Relaxed structures: P-3m1 BaMg2Bi2(0001) on P3221 SiO2(10-11)

5 cells of BaMg2Bi2(0001) on 3 of SiO2(10-11), with [11-20] along [1-210]; the film is strained by +0.3% and −2.5% in the plane and +0.9% along its normal. The learned potential PET-MAD placed the film on the substrate, for up to three pairs of terminations. DFT then relaxed up to 6 Å on each side of the interface, with the rest of the substrate held and the rest of the film rigid, and the same atoms of each slab alone.

The interface (15 Ba, 30 Bi, 30 Mg, 108 O and 54 Si atoms), relaxed in r2SCAN+rVV10:
237
Lattice="4.874 0 0 -2.437 20.5212 0 0 0 56" pbc="T T F"
O 3.217 0.142 6.545
O 0.78 6.982 6.545
O 3.217 13.823 6.545
O 3.18 5.485 6.692
O 0.743 12.325 6.692
O -1.694 19.166 6.692
Si 2.142 6.693 7.155
Si -0.295 13.533 7.155
Si 2.142 20.373 7.155
O 1.702 3.316 7.277
O -0.735 10.157 7.277
O 1.702 16.997 7.277
Si 2.88 4.304 7.735
Si 0.443 11.144 7.735
Si -1.994 17.985 7.735
O 0.51 1.047 7.889
O 2.947 7.887 7.889
O 0.51 14.728 7.889
Si 0.67 2.579 8.283
O 4.133 3.442 8.299
Si 3.107 9.419 8.283
O 1.696 10.282 8.299
Si 0.67 16.259 8.283
O -0.741 17.123 8.299
O 1.983 5.482 8.734
O -0.454 12.323 8.734
O 1.983 19.163 8.734
O 1.455 2.608 9.732
O -0.982 9.449 9.732
O 1.455 16.289 9.732
O 3.413 0.697 10.103
Si 1.172 5.924 10.124
O 0.976 7.538 10.103
Si -1.265 12.764 10.124
O -1.461 14.378 10.103
Si 1.172 19.605 10.124
O -0.284 5.261 10.325
O 2.153 12.101 10.325
O -0.284 18.941 10.325
Si 2.519 1.904 10.742
Si 0.082 8.745 10.742
Si 2.519 15.585 10.742
O 3.544 3.045 11.321
O 2.13 5.372 11.3
O 1.107 9.886 11.321
O -0.307 12.213 11.3
O -1.33 16.726 11.321
O 2.13 19.053 11.3
Si 3.569 4.657 11.448
Si 1.132 11.497 11.448
Si -1.305 18.338 11.448
O 1.675 1.264 11.958
O -0.762 8.105 11.958
O 1.675 14.945 11.958
O 4.112 5.041 12.916
O 1.675 11.881 12.916
O -0.762 18.721 12.916
Si 1.132 1.648 13.426
Si 3.569 8.488 13.426
Si 1.132 15.329 13.426
O 4.529 1.033 13.621
O 1.107 3.26 13.552
O 2.092 7.874 13.621
O 3.544 10.1 13.552
O -0.345 14.714 13.621
O 1.107 16.941 13.552
Si 0.173 4.455 14.098
Si 2.61 11.295 14.098
Si 0.173 18.136 14.098
O 2.092 1.036 14.574
O 1.107 5.65 14.643
O -0.345 7.877 14.574
O -1.33 12.49 14.643
O 2.092 14.717 14.574
O 1.107 19.331 14.643
Si 3.569 0.421 14.769
Si 1.132 7.262 14.769
Si -1.305 14.102 14.769
O 4.112 3.869 15.279
O 1.675 10.709 15.279
O -0.762 17.55 15.279
O 4.112 0.805 16.237
O 1.675 7.645 16.237
O -0.762 14.486 16.237
Si 3.569 4.253 16.747
Si 1.132 11.093 16.747
Si -1.305 17.933 16.747
O 2.092 3.638 16.942
O 3.544 5.864 16.874
O -0.345 10.478 16.942
O 1.107 12.705 16.874
O 2.092 17.319 16.942
O -1.33 19.545 16.874
Si 0.173 0.219 17.419
Si 2.61 7.06 17.419
Si 0.173 13.9 17.419
O -0.345 3.641 17.896
O 2.092 10.481 17.896
O -0.345 17.322 17.896
O 1.107 1.414 17.964
O 3.544 8.255 17.964
O 1.107 15.095 17.964
Si 1.132 3.026 18.091
Si 3.569 9.866 18.091
Si 1.132 16.707 18.091
O 1.675 6.474 18.601
O -0.762 13.314 18.601
O 1.675 20.154 18.601
O 1.675 3.41 19.559
O -0.762 10.25 19.559
O 1.675 17.091 19.559
O 1.906 12.978 19.985
Si -1.483 13.625 20.006
Si 3.571 0.031 20.053
O 3.591 1.641 20.141
Si 1.155 6.849 20.084
O -0.36 19.951 20.165
O -0.314 6.23 20.253
O 1.046 8.45 20.285
O -1.545 15.215 20.33
Si 2.681 2.849 20.707
Si 0.083 9.637 20.786
Si 2.537 16.529 20.822
O -0.538 12.932 21.113
O 3.629 4.036 21.224
O 2.151 6.272 21.214
Si 0.99 12.436 21.222
O -1.3 17.703 21.241
O 2.087 19.902 21.198
O 1.04 10.822 21.308
Si -1.282 19.323 21.329
Si 3.62 5.638 21.426
O -0.96 9.127 21.932
O 1.889 2.257 21.983
O 1.674 16.177 22.171
O 1.65 13.028 22.537
O -0.619 19.755 22.725
O -0.691 6.02 22.883
O 1.394 4.448 23.311
Si 3.253 9.609 23.326
Si 1.505 2.835 23.445
O 3.406 11.194 23.467
O 1.701 9.182 23.566
Si 1.436 16.487 23.745
O 0.141 2.03 23.783
Si 2.446 12.482 23.834
O 1.046 18.047 23.911
Si 0.345 5.489 24.03
O -1.411 13.731 24.072
Si 0.072 19.341 24.108
O -0.811 8.766 24.524
O 0.375 15.51 24.453
O 2.586 2.473 24.6
O 1.081 6.883 24.572
O 3.447 0.038 24.707
Si 0.819 8.474 24.735
O 2.814 16.302 24.671
Si 3.937 1.622 24.906
O 1.444 12.135 24.978
Si -1.057 14.964 25.015
O -0.298 4.725 25.236
O -1.018 19.17 25.258
Mg -1.897 17.744 26.231
Mg 3.36 7.955 26.594
Mg 0.899 12.427 26.704
Mg -0.059 20.311 26.675
Mg 0.369 4.434 26.966
Bi 0.963 9.461 27.274
Bi 0.073 1.52 27.372
Bi -1.485 14.025 27.501
Bi 0.583 17.821 27.877
Bi 2.855 5.61 28.035
Ba 3.135 11.049 29.741
Ba 2.856 2.843 29.874
Ba 0.741 15.191 29.903
Ba -1.91 19.274 29.876
Ba 0.483 6.958 29.968
Bi 3.003 0.111 32.08
Bi 0.566 4.215 32.08
Bi 3.003 8.319 32.08
Bi 0.566 12.423 32.08
Bi -1.871 16.528 32.08
Mg 0.567 1.461 33.028
Mg 3.004 5.565 33.028
Mg 0.567 9.669 33.028
Mg 3.004 13.773 33.028
Mg 0.567 17.878 33.028
Mg 3.007 0.129 35.035
Mg 0.57 4.233 35.035
Mg 3.007 8.337 35.035
Mg 0.57 12.442 35.035
Mg -1.867 16.546 35.035
Bi 0.568 1.48 35.982
Bi 3.005 5.584 35.982
Bi 0.568 9.688 35.982
Bi 3.005 13.793 35.982
Bi 0.568 17.897 35.982
Ba 3.004 2.847 38.192
Ba 0.567 6.951 38.192
Ba 3.004 11.055 38.192
Ba 0.567 15.16 38.192
Ba -1.87 19.264 38.192
Bi 3.003 0.111 40.402
Bi 0.566 4.215 40.402
Bi 3.003 8.319 40.402
Bi 0.566 12.423 40.402
Bi -1.871 16.528 40.402
Mg 0.567 1.461 41.35
Mg 3.004 5.565 41.35
Mg 0.567 9.669 41.35
Mg 3.004 13.773 41.35
Mg 0.567 17.878 41.35
Mg 3.007 0.129 43.357
Mg 0.57 4.233 43.357
Mg 3.007 8.337 43.357
Mg 0.57 12.442 43.357
Mg -1.867 16.546 43.357
Bi 0.568 1.48 44.304
Bi 3.005 5.584 44.304
Bi 0.568 9.688 44.304
Bi 3.005 13.793 44.304
Bi 0.568 17.897 44.304
Ba 3.005 2.83 46.528
Ba 0.568 6.934 46.528
Ba 3.005 11.039 46.528
Ba 0.568 15.143 46.528
Ba -1.869 19.247 46.528
Bi 3.002 0.085 48.848
Bi 0.565 4.189 48.848
Bi 3.002 8.293 48.848
Bi 0.565 12.398 48.848
Bi -1.872 16.502 48.848
Mg 0.562 1.432 49.431
Mg 2.999 5.536 49.431
Mg 0.562 9.64 49.431
Mg 2.999 13.745 49.431
Mg 0.562 17.849 49.431

The strained slab of P-3m1 BaMg2Bi2(0001) alone (15 Ba, 30 Bi and 30 Mg atoms), relaxed in r2SCAN+rVV10:
75
Lattice="4.874 0 0 -2.437 20.5212 0 0 0 35.84" pbc="T T F"
Mg 2.978 0.176 6.677
Mg 0.542 4.28 6.678
Mg 2.979 8.384 6.677
Mg 0.542 12.489 6.679
Mg -1.895 16.594 6.676
Bi 0.544 1.519 7.27
Bi 2.98 5.625 7.271
Bi 0.543 9.728 7.269
Bi 2.98 13.833 7.27
Bi 0.542 17.937 7.267
Ba 2.981 2.881 9.592
Ba 0.543 6.986 9.59
Ba 2.981 11.088 9.592
Ba 0.544 15.195 9.589
Ba -1.894 19.297 9.591
Bi 2.982 0.119 11.812
Bi 0.544 4.224 11.812
Bi 2.982 8.328 11.812
Bi 0.544 12.432 11.812
Bi -1.893 16.537 11.812
Mg 0.545 1.47 12.76
Mg 2.982 5.574 12.76
Mg 0.545 9.678 12.76
Mg 2.982 13.782 12.76
Mg 0.545 17.887 12.76
Mg 2.985 0.138 14.767
Mg 0.548 4.242 14.767
Mg 2.985 8.346 14.767
Mg 0.548 12.45 14.767
Mg -1.889 16.555 14.767
Bi 0.546 1.489 15.714
Bi 2.983 5.593 15.714
Bi 0.546 9.697 15.714
Bi 2.983 13.802 15.714
Bi 0.546 17.906 15.714
Ba 2.982 2.856 17.924
Ba 0.545 6.96 17.924
Ba 2.982 11.064 17.924
Ba 0.545 15.169 17.924
Ba -1.892 19.273 17.924
Bi 2.982 0.119 20.134
Bi 0.544 4.224 20.134
Bi 2.982 8.328 20.134
Bi 0.544 12.432 20.134
Bi -1.893 16.537 20.134
Mg 0.545 1.47 21.082
Mg 2.982 5.574 21.082
Mg 0.545 9.678 21.082
Mg 2.982 13.782 21.082
Mg 0.545 17.887 21.082
Mg 2.985 0.138 23.089
Mg 0.548 4.242 23.089
Mg 2.985 8.346 23.089
Mg 0.548 12.45 23.089
Mg -1.889 16.555 23.089
Bi 0.546 1.489 24.036
Bi 2.983 5.593 24.036
Bi 0.546 9.697 24.036
Bi 2.983 13.802 24.036
Bi 0.546 17.906 24.036
Ba 2.984 2.839 26.261
Ba 0.547 6.943 26.261
Ba 2.983 11.047 26.261
Ba 0.547 15.152 26.261
Ba -1.891 19.256 26.261
Bi 2.98 0.094 28.58
Bi 0.543 4.198 28.58
Bi 2.98 8.302 28.58
Bi 0.543 12.407 28.58
Bi -1.894 16.511 28.58
Mg 0.54 1.441 29.163
Mg 2.977 5.545 29.163
Mg 0.54 9.649 29.163
Mg 2.977 13.754 29.163
Mg 0.54 17.858 29.163

The interface (15 Ba, 30 Bi, 30 Mg, 108 O and 54 Si atoms), relaxed in r2SCAN+rVV10:
237
Lattice="4.874 0 0 -2.437 20.5212 0 0 0 60.48" pbc="T T F"
O 4.256 2.595 7.935
O 1.819 9.436 7.935
O -0.618 16.276 7.935
Si 3.633 3.105 9.228
Si 1.196 9.945 9.228
Si -1.241 16.786 9.228
O 3.651 4.836 9.428
O 1.214 11.677 9.428
O -1.223 18.517 9.428
O 2.072 2.795 9.616
O -0.365 9.635 9.616
O 2.072 16.476 9.616
Si 3.029 5.871 10.39
Si 0.592 12.712 10.39
Si -1.845 19.552 10.39
O 1.151 0.482 10.486
O 3.588 7.322 10.486
O 1.151 14.162 10.486
O 4.458 2.668 10.624
O 2.021 9.509 10.624
O -0.416 16.349 10.624
Si 1.095 2.146 10.677
Si 3.532 8.986 10.677
Si 1.095 15.826 10.677
O 1.733 5.514 11.233
O -0.704 12.354 11.233
O 1.733 19.195 11.233
O 1.631 2.411 12.185
O -0.806 9.251 12.185
O 1.631 16.092 12.185
Si 1.123 5.906 12.707
Si -1.314 12.747 12.707
Si 1.123 19.587 12.707
O 3.544 0.659 12.81
O -0.387 5.304 12.802
O 1.107 7.499 12.81
O 2.05 12.145 12.802
O -1.33 14.34 12.81
O -0.387 18.985 12.802
Si 2.595 1.862 13.336
Si 0.158 8.702 13.336
Si 2.595 15.543 13.336
O 2.075 5.252 13.822
O -0.362 12.092 13.822
O 2.075 18.933 13.822
O 3.544 3.045 13.881
O 1.107 9.886 13.881
O -1.33 16.726 13.881
Si 3.569 4.657 14.008
Si 1.132 11.497 14.008
Si -1.305 18.338 14.008
O 1.675 1.264 14.518
O -0.762 8.105 14.518
O 1.675 14.945 14.518
O 4.112 5.041 15.476
O 1.675 11.881 15.476
O -0.762 18.721 15.476
Si 1.132 1.648 15.986
Si 3.569 8.488 15.986
Si 1.132 15.329 15.986
O 1.107 3.26 16.113
O 3.544 10.1 16.113
O 1.107 16.941 16.113
O 4.529 1.033 16.181
O 2.092 7.874 16.181
O -0.345 14.714 16.181
Si 0.173 4.455 16.658
Si 2.61 11.295 16.658
Si 0.173 18.136 16.658
O 2.092 1.036 17.134
O -0.345 7.877 17.134
O 2.092 14.717 17.134
O 1.107 5.65 17.203
O -1.33 12.49 17.203
O 1.107 19.331 17.203
Si 3.569 0.421 17.329
Si 1.132 7.262 17.329
Si -1.305 14.102 17.329
O 4.112 3.869 17.839
O 1.675 10.709 17.839
O -0.762 17.55 17.839
O 4.112 0.805 18.798
O 1.675 7.645 18.798
O -0.762 14.486 18.798
Si 3.569 4.253 19.308
Si 1.132 11.093 19.308
Si -1.305 17.933 19.308
O 3.544 5.864 19.434
O 1.107 12.705 19.434
O -1.33 19.545 19.434
O 2.092 3.638 19.503
O -0.345 10.478 19.503
O 2.092 17.319 19.503
Si 0.173 0.219 19.979
Si 2.61 7.06 19.979
Si 0.173 13.9 19.979
O 1.107 1.414 20.524
O -0.345 3.641 20.456
O 3.544 8.255 20.524
O 2.092 10.481 20.456
O 1.107 15.095 20.524
O -0.345 17.322 20.456
Si 1.132 3.026 20.651
Si 3.569 9.866 20.651
Si 1.132 16.707 20.651
O 1.675 6.474 21.161
O -0.762 13.314 21.161
O 1.675 20.154 21.161
O 1.675 3.41 22.119
O -0.762 10.25 22.119
O 1.675 17.091 22.119
Si -1.46 13.736 22.545
Si 1.159 6.861 22.633
O 1.206 8.497 22.64
O 1.901 13.153 22.623
Si 3.703 0.12 22.672
O 3.683 1.735 22.786
O -0.343 6.335 22.822
O -1.391 15.291 22.836
O -0.233 20.202 23.02
Si 0.22 9.596 23.23
Si 2.755 16.703 23.237
Si 2.66 2.897 23.311
O -0.999 17.818 23.369
O 1.109 10.88 23.711
O 3.583 4.107 23.816
O 2.115 6.296 23.779
Si 1.072 12.447 23.828
O 2.217 19.9 23.751
O -0.568 13.015 23.91
Si 3.606 5.715 24.02
Si -1.166 19.323 23.979
O -0.656 8.992 24.413
O 1.714 2.353 24.516
O 1.956 16.578 24.604
O 1.858 12.924 25.16
O -0.717 6.124 25.446
O -0.854 19.209 25.545
Si -1.477 12.627 25.57
O -1.024 11.147 25.745
O -0.093 15.753 25.838
Si 1.117 2.847 25.943
Si 3.701 9.491 25.865
O 2.149 9.178 26.006
O 1.17 4.429 26.102
Si 1.327 16.499 26.065
O 4.501 2.287 26.218
O 1.111 20.46 26.604
O -1.006 13.569 26.728
Si 0.197 5.65 26.768
O 1.315 6.871 26.873
O 1.025 17.867 26.875
Si 0.054 19.259 26.921
O -0.229 9 27.04
O 2.388 15.713 27.011
O 2.021 2.088 27.094
Si -0.954 15.177 27.105
Si 3.564 1.435 27.222
Si 1.311 8.435 27.239
O -0.165 15.456 28.443
O 1.949 8.866 28.608
O 3.721 1.475 28.806
Mg 1.668 1.785 29.104
Mg 3.953 5.497 29.141
Mg 1.016 17.087 29.079
Bi -1.135 19.145 29.275
Mg 2.263 10.313 29.749
Mg -0.15 14.321 30.138
Bi 1.576 6.438 30.495
Bi -0.166 11.428 30.727
Bi 0.434 3.574 30.907
Bi 2.288 15.608 31.126
Ba 3.954 0.528 31.521
Ba -0.086 8.56 32.965
Ba 2.35 12.719 33.043
Ba -0.076 16.868 33.221
Ba 2.637 4.451 33.296
Bi 2.439 1.768 35.234
Bi 0.002 5.872 35.234
Bi 2.439 9.977 35.234
Bi 0.002 14.081 35.234
Bi 2.439 18.185 35.234
Mg 0.002 3.118 36.182
Mg 2.439 7.223 36.182
Mg 0.002 11.327 36.182
Mg 2.439 15.431 36.182
Mg 0.002 19.535 36.182
Mg 2.442 1.787 38.189
Mg 0.005 5.891 38.189
Mg 2.442 9.995 38.189
Mg 0.005 14.099 38.189
Mg 2.442 18.203 38.189
Bi 0.003 3.138 39.136
Bi 2.44 7.242 39.136
Bi 0.003 11.346 39.136
Bi 2.44 15.45 39.136
Bi 0.003 19.555 39.136
Ba 0.003 0.4 41.346
Ba 2.44 4.505 41.346
Ba 0.003 8.609 41.346
Ba 2.44 12.713 41.346
Ba 0.003 16.817 41.346
Bi 2.439 1.768 43.556
Bi 0.002 5.872 43.556
Bi 2.439 9.977 43.556
Bi 0.002 14.081 43.556
Bi 2.439 18.185 43.556
Mg 0.002 3.118 44.505
Mg 2.439 7.223 44.505
Mg 0.002 11.327 44.505
Mg 2.439 15.431 44.505
Mg 0.002 19.535 44.505
Mg 2.442 1.787 46.511
Mg 0.005 5.891 46.511
Mg 2.442 9.995 46.511
Mg 0.005 14.099 46.511
Mg 2.442 18.203 46.511
Bi 0.003 3.138 47.458
Bi 2.44 7.242 47.458
Bi 0.003 11.346 47.458
Bi 2.44 15.45 47.458
Bi 0.003 19.555 47.458
Ba 0.004 0.384 49.683
Ba 2.441 4.488 49.683
Ba 0.004 8.592 49.683
Ba 2.441 12.696 49.683
Ba 0.004 16.8 49.683
Bi 2.437 1.743 52.002
Bi 0 5.847 52.002
Bi 2.437 9.951 52.002
Bi 0 14.055 52.002
Bi 2.437 18.16 52.002
Mg -0.002 3.09 52.586
Mg 2.435 7.194 52.586
Mg -0.002 11.298 52.586
Mg 2.435 15.402 52.586
Mg -0.002 19.507 52.586
